Relaxed crystal structures

Sn2Sb2Se5 (Pnma), relaxed in r2SCAN+rVV10:
{"group": "Pnma", "cell": {"a": 20.437, "b": 4.066, "c": 11.907}, "sites": [["Sb", "4c", 0.6285, 0.25, 0.8673], ["Sb", "4c", 0.6907, 0.75, 0.1596], ["Sn", "4c", 0.5203, 0.25, 0.1995], ["Sn", "4c", 0.5906, 0.75, 0.5043], ["Se", "4c", 0.6757, 0.75, 0.7434], ["Se", "4c", 0.7291, 0.25, 1.0022], ["Se", "4c", 0.6354, 0.25, 0.3072], ["Se", "4c", 0.5772, 0.75, 0.056], ["Se", "4c", 0.4756, 0.75, 0.3743]]}

CuGaSnSe4 (I-4), relaxed in r2SCAN+rVV10:
{"group": "I-4", "cell": {"a": 5.558, "c": 11.122}, "sites": [["Cu", "2a", 0, 0, 0], ["Ga", "2b", 0, 0, 0.5], ["Sn", "2c", 0, 0.5, 0.25], ["Se", "8g", 0.2264, 0.2751, 0.6254]]}

Rh3InSnSe2 (R-3m), relaxed in r2SCAN+rVV10:
{"group": "R-3m", "cell": {"a": 5.704, "c": 13.778}, "sites": [["Rh", "9d", 0.5, 0, 0.5], ["In", "3b", 0, 0, 0.5], ["Sn", "3a", 0, 0, 0], ["Se", "6c", 0, 0, 0.2916]]}

Rh3InSnSe2 (R-3m), relaxed in r2SCAN+rVV10:
{"group": "R-3m", "cell": {"a": 5.628, "c": 14.156}, "sites": [["Rh", "9d", 0.5, 0, 0.5], ["Sn", "3b", 0, 0, 0.5], ["In", "3a", 0, 0, 0], ["Se", "6c", 0, 0, 0.2912]]}

Pd3InSnSe2 (R-3m), relaxed in r2SCAN+rVV10:
{"group": "R-3m", "cell": {"a": 5.784, "c": 14.199}, "sites": [["Pd", "9d", 0.5, 0, 0.5], ["Sn", "3b", 0, 0, 0.5], ["In", "3a", 0, 0, 0], ["Se", "6c", 0, 0, 0.2935]]}
